Relaxed structures: amorphous Si64Na23P7Ba6 oxide

A learned potential made each cell by melting and quenching, and DFT then relaxed it at 0 K.

A cell of the glass, with its volume free (Ba2Na9O62P3Si24), relaxed in r2SCAN+rVV10:
100
Lattice="11.5426 0 0 0 11.5426 0 0 0 11.5426" pbc="T T T"
O 4.093 4.531 0.013
O 2.44 11.514 0.36
O 3.429 9.193 0.636
Si 2.314 1.512 0.82
O 0.265 7.296 0.774
Si 4.992 8.621 0.783
O 4.732 6.982 0.855
Na 1.067 5.133 1.014
Si 10.717 1.532 1.265
O 0.811 1.793 1.295
O 10.371 0.028 2.017
O 3.319 1.822 2.071
O 10.205 2.704 2.325
O 5.514 8.961 2.304
Ba 1.456 9.067 2.601
O 2.445 6.665 2.858
O 10.103 8.986 2.993
O 4.596 11.31 3.077
O 1.926 0.073 3.336
Na 4.666 6.723 3.279
Si 10.009 10.595 3.288
Si 3.42 0.822 3.352
O 1.14 4.677 3.565
O 0.141 7.009 3.646
Si 4.846 9.755 3.575
P 1.425 6.114 3.807
Si 10.275 2.669 3.938
O 3.481 9.088 3.983
O 9.162 6.669 4.116
O 8.633 10.941 4.052
Si 10.319 7.813 4.187
O 0.122 1.862 4.328
O 11.243 10.814 4.344
O 8.952 1.905 4.447
Si 0.813 0.41 4.475
O 3.406 1.534 4.786
O 10.315 3.991 4.83
O 5.88 9.829 4.849
Na 1.988 3.236 4.96
Si 8.266 0.619 5.076
O 6.659 0.743 5.225
O 1.895 6.459 5.303
O 5.125 6.925 5.415
O 7.294 5.211 5.45
Si 8.616 6.168 5.566
O 10.519 8.409 5.612
O 1.469 0.362 5.936
Si 5.834 11.052 5.905
Na 3.439 8.227 6.006
Si 6.354 6.404 6.213
O 7.761 7.376 6.321
O 4.313 11.359 6.279
Si 3.005 0.793 6.442
Si 10.607 4.208 6.45
O 0.694 4.514 6.512
O 8.814 0.365 6.6
O 3.332 4.733 6.581
O 9.784 5.64 6.599
Si 1.915 5.537 6.672
O 2.941 2.311 7.035
O 6.573 10.734 7.339
O 2.147 9.295 7.393
Na 11.045 0.883 7.499
O 5.397 3.079 7.541
O 10.326 3.053 7.473
Si 3.842 3.527 7.553
O 6.025 5.966 7.741
Si 7.878 0.051 7.951
O 2.677 0.155 8.031
O 1.838 6.389 8.011
Ba 9.842 8.323 8.026
P 1.928 10.381 8.373
O 7.248 1.45 8.554
Si 6.373 2.783 8.837
O 0.511 10.679 8.808
O 8.706 10.694 8.933
O 3.436 3.941 9.07
O 7.264 4.099 9.136
Si 6.917 5.732 9.095
Na 5.261 9.945 9.194
O 8.166 6.672 9.308
Si 1.652 6.265 9.645
O 2.838 9.974 9.693
Na 10.627 3.467 9.793
O 0.702 7.659 9.844
O 5.338 2.538 10.116
O 0.905 5.024 10.246
O 5.776 6.002 10.242
O 3.114 6.649 10.314
Si 3.944 3.313 10.485
Na 10.307 11.053 10.452
O 10.215 8.707 10.841
Na 7.97 8.218 10.951
O 2.799 2.363 11.092
Si 4.427 6.061 11.085
O 5.901 9.091 11.141
P 0.046 8.206 11.16
Si 2.447 10.066 11.247
O 10.207 1.602 11.331
O 0.908 9.541 11.48

A cell of the glass, with its volume free (Ba3Na8O60P2Si24), relaxed in r2SCAN+rVV10:
97
Lattice="11.4508 0 0 0 11.4508 0 0 0 11.4508" pbc="T T T"
Na 11.316 7.565 0.031
Ba 7.798 0.486 0.134
O 3.782 5.19 0.149
O 1.39 9.216 0.097
O 9.316 9.78 0.152
O 7.165 5.396 0.43
O 9.299 2.606 0.612
O 3.058 0.835 0.691
Na 9.351 5.155 0.843
O 3.781 9.794 1.075
O 5.65 0.247 1.2
Na 11.152 10.551 1.162
O 2.809 7.366 1.257
Si 2.408 8.937 1.273
Si 3.654 6.022 1.539
Si 4.176 11.33 1.513
Na 1.431 2.314 1.668
Si 6.529 5.448 1.842
P 10.094 2.572 1.898
O 11.05 3.749 2.024
O 5.142 6.327 2.031
O 10.813 1.232 2.126
O 10.4 7.247 2.058
O 6.193 3.933 2.413
O 2.776 5.168 2.596
O 1.764 9.37 2.699
O 7.539 6.122 2.949
O 3.709 0.078 3.084
O 3.089 2.644 3.138
O 9.014 2.691 3.093
O 10.292 9.632 3.141
P 10.332 8.145 3.26
Na 0.253 5.337 3.523
Si 3.903 1.445 3.902
Si 5.887 3.465 3.92
Si 3.015 4.153 3.871
O 5.458 1.895 3.989
O 0.207 7.761 4.109
Si 1.52 8.731 4.134
Na 10.147 0.365 4.173
O 9.217 7.659 4.249
Si 8.346 6.276 4.308
O 4.58 4.346 4.418
O 9.375 5.007 4.457
Si 8.855 3.426 4.569
O 2.72 7.743 4.595
O 7.232 3.586 4.829
O 1.794 4.249 4.839
O 1.36 9.954 5.207
O 3.292 1.384 5.399
O 7.392 6.423 5.582
O 9.646 2.601 5.658
O 5.048 7.699 5.833
Si 3.462 7.527 6.015
Na 0.451 3.264 6.332
Si 6.299 6.972 6.603
O 3.156 6.103 6.71
Si 1.469 9.597 6.784
Si 3.6 2.012 6.86
O 4.03 3.568 6.913
O 2.829 8.69 7.004
O 0.178 8.686 7.1
O 4.846 1.194 7.441
O 5.639 5.699 7.396
Si 4.144 5.061 7.471
O 6.967 8.086 7.552
O 2.204 1.899 7.669
O 1.661 10.805 7.812
O 9.789 6.88 8.015
O 11.107 1.159 8.12
O 11.428 4.287 8.202
Ba 9.05 2.725 8.263
Si 11.035 7.853 8.342
O 5.639 10.347 8.315
Si 1.155 0.848 8.386
Si 5.547 0.489 8.718
Si 6.495 9.026 8.811
O 8.075 5.045 8.973
O 0.776 6.885 8.951
O 3.779 5.048 9.052
O 6.875 1.171 9.221
Si 0.324 5.293 9.34
Si 9.094 6.159 9.354
O 7.862 9.693 9.419
O 10.523 8.915 9.46
O 5.532 8.171 9.744
Ba 3.279 9.216 9.684
O 4.3 0.456 9.847
O 1.683 0.802 9.952
Na 6.192 5.958 10.02
O 10.423 5.62 10.263
O 8.606 7.399 10.323
Si 9.065 8.982 10.274
Si 3.051 4.464 10.37
O 1.482 4.829 10.406
O 3.277 2.871 10.481
Si 3.108 1.273 10.581

A cell of the glass, with its volume free (Ba2Na9O62P3Si24), relaxed in r2SCAN+rVV10:
100
Lattice="11.147 0 0 0 11.147 0 0 0 11.147" pbc="T T T"
Si 9.771 2.32 0.086
P 10.173 5.323 0.105
Si 7.067 5.951 0.054
O 5.577 6.776 0.093
O 3.549 8.405 0.107
O 0.98 8.167 0.252
Si 2.196 9.303 0.253
O 10.531 3.804 0.383
O 8.687 5.448 0.409
O 5.881 9.323 0.925
Si 6.139 10.922 0.95
O 10.943 6.014 1.304
O 9.677 8.413 1.288
O 7.715 11.107 1.339
Si 11.065 7.706 1.439
O 2.262 10.31 1.452
O 9.638 1.696 1.603
O 6.786 5.586 1.754
O 2.382 3.149 2.018
O 5.251 0.447 2.138
O 4.353 4.859 2.099
Si 8.446 0.987 2.409
Na 0.277 3.823 2.637
P 5.534 5.762 2.717
O 5.072 7.172 2.795
O 0.758 7.849 2.839
O 7.233 2.023 2.868
Si 3.506 3.709 2.967
Na 3.436 8.78 3.006
Na 6.941 8.489 3.086
Si 5.734 1.495 3.256
O 4.665 2.646 3.462
O 8.86 0.062 3.655
Na 8.007 4.189 3.701
O 9.825 3.021 4.005
O 5.94 5.099 4.003
O 5.134 9.625 4.166
Si 0.45 8.389 4.328
O 11.003 9.872 4.29
O 2.986 4.316 4.405
O 5.915 0.801 4.741
Si 9.815 10.773 4.898
O 1.049 2.686 5.123
O 10.545 7.451 5.124
O 1.901 8.343 5.102
O 0.653 5.227 5.209
O 7.542 8.025 5.167
Si 10.565 2.493 5.284
P 5.365 10.559 5.271
Si 1.78 4.078 5.471
O 10.451 0.903 5.611
Na 5.616 3.467 5.718
Na 6.658 6.18 5.782
O 7.703 4.218 6.022
O 4.052 10.932 6.015
O 8.977 10.073 6.075
Si 10.996 6.283 6.155
Si 7.715 9.082 6.295
O 6.38 10.123 6.334
O 3.634 6.967 6.577
Si 2.267 7.828 6.616
O 10.062 3.103 6.736
O 3.962 2.254 6.948
O 9.751 5.682 6.945
O 2.17 4.129 7.033
Si 8.915 4.255 7.021
O 0.979 6.943 7.147
Si 3.836 0.699 7.377
O 4.623 4.646 7.482
O 2.407 9.024 7.672
O 2.346 0.44 7.938
Si 3.455 3.542 7.876
Si 4.359 6.226 7.877
O 5.918 6.769 7.87
O 7.812 8.55 7.857
Na 9.909 0.985 8.017
O 0.014 10.191 8.272
O 5.018 0.286 8.365
Si 1.573 10.212 8.426
O 8.462 4.053 8.58
Si 6.772 7.76 8.823
O 7.739 0.109 9.022
O 6.369 2.397 8.978
Si 6.321 0.765 9.228
O 3.531 6.375 9.192
O 3.21 3.209 9.396
Na 1.402 6.73 9.446
Si 7.403 3.449 9.631
O 5.701 8.76 9.556
O 10.644 5.818 9.952
O 7.66 7.05 9.999
O 2.01 10.133 10.005
Ba 9.439 9.675 10.145
O 10.669 1.394 10.329
O 6.541 4.613 10.369
O 5.722 0.541 10.761
O 8.263 2.659 10.768
Na 4.152 4.88 10.768
Si 5.122 8.296 11.018
Ba 2.143 1.538 11.124

A cell of the glass, with its volume free (Ba2Na9O64P3Si25), relaxed in r2SCAN+rVV10:
103
Lattice="11.2877 0 0 0 11.2877 0 0 0 11.2877" pbc="T T T"
Si 7.549 2.508 0.04
O 7.823 0.854 0.058
O 6.008 2.82 0.166
Si 0.678 4.39 0.366
O 11.132 5.8 0.417
O 3.242 2.573 0.613
O 2.304 10.302 0.74
Ba 4.97 0.464 0.796
O 11.01 3.149 0.767
O 8.39 3.212 1.248
O 8.665 9.294 1.289
O 1.928 4.541 1.42
Na 6.071 4.92 1.509
P 2.958 3.395 1.838
Si 9.854 2.868 1.88
O 6.207 9.448 1.933
O 9.888 1.318 2.335
Si 2.149 9.872 2.347
P 7.607 9.52 2.426
O 4.114 4.006 2.555
Na 4.561 7.852 2.631
O 2.258 8.329 2.612
O 2.068 2.484 2.78
O 0.812 10.583 2.996
O 3.411 10.707 2.965
O 7.975 10.861 3.031
O 10.153 3.868 3.099
O 5.497 0.859 3.19
O 6.241 6.412 3.33
O 8 8.451 3.461
Si 8.931 0.818 3.593
Na 0.488 7.532 3.808
O 8.9 6.054 3.853
Si 4.334 0.236 4.035
Na 6.042 2.82 4.069
Si 7.517 6.944 4.118
O 8.129 1.975 4.227
Si 9.839 4.838 4.335
Si 2.137 2.244 4.393
Si 0.322 11.106 4.451
O 9.995 11.217 4.521
O 3.491 1.472 4.741
O 0.071 5.396 4.7
O 0.858 1.329 4.805
O 2.071 3.676 5.109
O 4.583 10.512 5.315
Na 8.789 9.423 5.362
Na 5.369 5.929 5.586
O 0.817 10.053 5.577
O 9.269 4.092 5.652
Si 1.257 4.92 5.713
O 7.328 7.291 5.661
O 6.503 4.1 5.838
O 10.479 7.971 5.836
O 2.306 6.169 5.944
Si 7.864 3.695 6.481
Si 0.154 8.946 6.611
O 7.658 10.752 6.604
Si 4.485 11.088 6.837
Na 10.595 2.373 6.949
O 5.517 1.044 6.971
O 8.029 2.142 7.009
O 0.557 4.476 7.09
Na 8.971 6.661 7.146
O 2.975 0.166 7.246
Na 6.823 8.796 7.225
Si 7.134 0.787 7.255
Si 2.355 6.914 7.424
O 1.398 8.206 7.369
O 3.847 7.506 7.762
O 10.619 9.794 7.756
O 8.194 4.567 7.873
O 4.884 9.875 7.898
O 0.619 0.79 8.155
O 2.57 2.642 8.179
Si 2.232 1.13 8.335
O 2.104 5.76 8.511
Si 0.62 4.834 8.729
O 7.147 7.169 8.731
Si 4.17 8.73 8.801
Si 10.98 10.927 8.842
O 7.045 0.614 8.906
O 10.515 3.767 8.925
O 11.025 6.245 9.06
Si 8.977 4.153 9.229
O 9.669 0.395 9.387
Ba 4.095 3.848 9.716
O 2.905 9.195 9.676
O 2.644 0.481 9.831
Si 8.172 0.124 9.923
O 8.211 2.929 9.916
O 5.239 8.236 9.927
P 6.346 7.083 9.984
O 8.03 9.8 10.096
O 0.497 10.249 10.08
O 1.295 4.239 10.169
O 8.924 5.403 10.294
O 5.686 5.815 10.418
Si 2.065 10.366 10.441
Si 10.23 6.358 10.465
O 9.799 7.886 10.724
Si 8.438 8.634 11.112
O 7.213 7.568 11.224

A cell of the glass, with its volume free (Ba2Na9O64P3Si25), relaxed in r2SCAN+rVV10:
103
Lattice="11.6522 0 0 0 11.6522 0 0 0 11.6522" pbc="T T T"
Si 9.672 5.38 0.159
O 2.749 2.306 0.254
O 3.896 8.631 0.277
O 10.941 8.502 0.374
Si 6.239 2.457 0.505
O 8.805 6.734 0.699
O 9.845 4.112 1.028
Si 2.517 8.339 1.011
O 11.157 10.99 1.04
O 6.906 1.227 1.213
O 5.424 3.588 1.369
O 1.589 0.702 1.616
O 1.757 9.674 1.553
P 2.796 1.688 1.68
Na 8.997 2.269 1.886
Si 0.842 10.958 1.938
O 4.038 1.048 2.13
O 7.368 5.168 2.111
Si 7.971 6.676 2.079
O 2.765 7.327 2.298
O 6.634 7.629 2.323
O 2.317 2.874 2.574
Si 5.996 4.45 2.591
O 5.015 5.655 3.064
O 8.93 7.008 3.36
O 0.388 11.02 3.508
Si 5.727 7.043 3.564
P 2.911 7.584 3.84
O 6.342 3.52 3.858
O 4.432 7.963 4.013
O 8.571 2.117 4.101
Na 5.205 1.274 4.21
Si 2.352 2.886 4.257
O 1.937 8.582 4.282
O 1.513 1.532 4.614
Si 7.803 3.372 4.616
O 1.355 4.18 4.592
O 8.607 4.776 4.559
O 2.776 6.197 4.556
Na 8.207 0.077 4.847
Si 8.389 6.355 4.831
O 6.745 6.695 4.779
Ba 10.911 8.445 4.761
Si 0.726 0.182 4.902
O 3.753 2.956 4.924
P 1.687 5.408 5.517
O 10.993 0.556 5.658
O 0.489 6.273 5.689
O 6.176 11.486 5.741
O 1.576 10.803 5.797
O 9.173 9.932 5.872
Na 4.828 4.755 6
O 9.228 6.944 6.005
O 7.287 3.419 6.205
O 2.41 4.948 6.734
O 2.921 8.68 6.882
O 8.901 1.593 7.021
Si 10.384 0.925 7.118
Si 1.947 9.925 7.104
Si 6.071 10.76 7.123
O 5.423 9.274 7.176
O 4.655 6.659 7.253
Si 8.322 3.078 7.375
Si 9.021 10.093 7.428
Na 10.658 6.067 7.528
O 9.712 3.95 7.586
Si 4.337 8.147 7.592
O 0.503 9.36 7.627
O 11.391 1.935 7.902
O 7.534 10.542 7.932
Na 2.065 3.085 8.032
O 10.093 11.25 7.974
O 2.575 10.959 8.163
O 5.199 0.002 8.25
O 9.649 8.883 8.402
Si 10.798 3.276 8.684
O 7.532 3.275 8.784
Na 3.25 5.799 8.8
Si 11.196 9.136 8.907
Si 3.778 11.571 9.036
O 0.307 4.246 9.061
O 3.972 8.284 9.239
O 3.244 1.4 9.427
O 11.607 7.674 9.552
O 9.792 2.732 9.891
O 3.271 3.942 9.978
Si 8.404 3.597 10.14
O 11.396 10.187 10.131
O 8.879 5.149 10.35
O 4.041 10.689 10.371
Si 3.685 2.538 10.53
Na 8.087 8.103 10.484
Si 4.583 9.114 10.515
O 6.151 9.098 10.599
Ba 7.035 11.463 10.603
O 5.188 2.084 10.946
Na 1.132 4.206 11.184
Si 0.096 7.411 11.158
O 8.987 10.139 11.313
O 7.475 3.179 11.355
O 11.178 5.951 11.457
Si 10.527 10.022 11.536
O 1.641 7.456 11.624

A cell of the glass, with its volume free (Ba3Na8O60P2Si24), relaxed in r2SCAN+rVV10:
97
Lattice="11.1201 0 0 0 11.1201 0 0 0 11.1201" pbc="T T T"
Si 5.476 8.972 0.041
O 5.064 1.368 0.131
O 7.075 9.455 0.081
O 2.644 0.218 0.242
O 4.424 5.923 0.625
O 2.113 4.948 0.998
O 8.981 5.569 1.078
O 9.364 9.588 1.137
O 8.243 2.053 1.326
O 0.828 9.914 1.432
O 4.877 8.775 1.464
Si 7.782 9.323 1.553
Si 3.588 5.132 1.786
O 7.691 7.719 2
O 4.162 3.714 2.137
Si 10.511 10.225 2.093
O 10.309 0.66 2.393
Si 8.561 6.392 2.391
Si 9.349 2.063 2.491
Ba 5.828 1.592 2.601
Ba 1.725 2.504 2.73
O 10.417 3.203 2.674
O 7.247 10.273 2.694
O 3.277 6.182 3.032
O 9.93 6.876 3.069
O 7.699 5.39 3.287
O 10.46 9.469 3.555
O 1.196 7.669 3.719
Ba 5.52 8.335 3.883
O 8.499 1.757 3.951
Si 10.753 7.898 3.967
Si 2.348 6.672 4.272
O 2.375 0.513 4.36
Na 8.174 10.625 4.711
O 4.763 10.863 4.736
O 2.998 3.29 4.773
Si 7.187 5.271 4.842
O 5.778 5.929 4.993
O 1.656 5.511 5.133
O 7.235 3.669 5.233
Na 0.562 10.591 5.208
P 3.438 0.111 5.326
O 3.197 7.609 5.306
O 7.743 8.561 5.28
Si 8.362 2.529 5.378
O 10.314 7.795 5.518
Si 2.31 4.178 5.849
O 8.355 5.981 5.759
O 9.731 3.088 5.98
Si 8.726 7.554 5.967
O 2.755 10.05 6.188
O 7.782 1.303 6.343
O 3.654 1.189 6.467
O 0.08 0.949 6.688
O 1.114 3.47 6.69
Si 3.272 8.533 6.672
Si 10.965 2.488 6.875
Na 5.118 6.321 6.957
O 3.261 4.808 7.096
O 4.75 8.486 7.153
O 8.801 7.753 7.601
O 5.902 0.608 7.762
P 7.482 0.861 7.844
Si 4.483 1.393 7.846
O 2.119 8.097 7.751
O 8.107 10.648 8.091
O 4.728 2.951 8.187
O 10.305 5.538 8.193
Na 1.363 0.258 8.325
Na 6.429 9.151 8.289
O 10.557 2.82 8.463
Si 3.834 4.268 8.502
Si 9.74 6.99 8.649
O 7.776 1.933 8.829
O 3.544 0.801 9.018
O 4.838 5.422 9.075
O 10.967 7.963 9.072
Si 10.335 4.233 9.169
Si 1.483 7.914 9.228
O 2.745 4.017 9.668
Na 9.368 9.801 9.836
O 1.929 6.509 9.895
O 8.772 6.811 9.942
O 8.915 4.168 9.973
O 5.614 7.638 10.165
O 1.87 9.147 10.181
O 4.735 10.043 10.19
O 0.14 0.029 10.287
O 0.29 4.474 10.347
Na 9.581 1.657 10.443
Si 1.79 5.022 10.54
Si 5.369 6.084 10.478
Si 4.065 0.371 10.552
Na 6.782 2.718 10.667
O 6.745 5.266 10.79
Si 8.343 5.472 10.754
Si 1.316 10.418 11.074
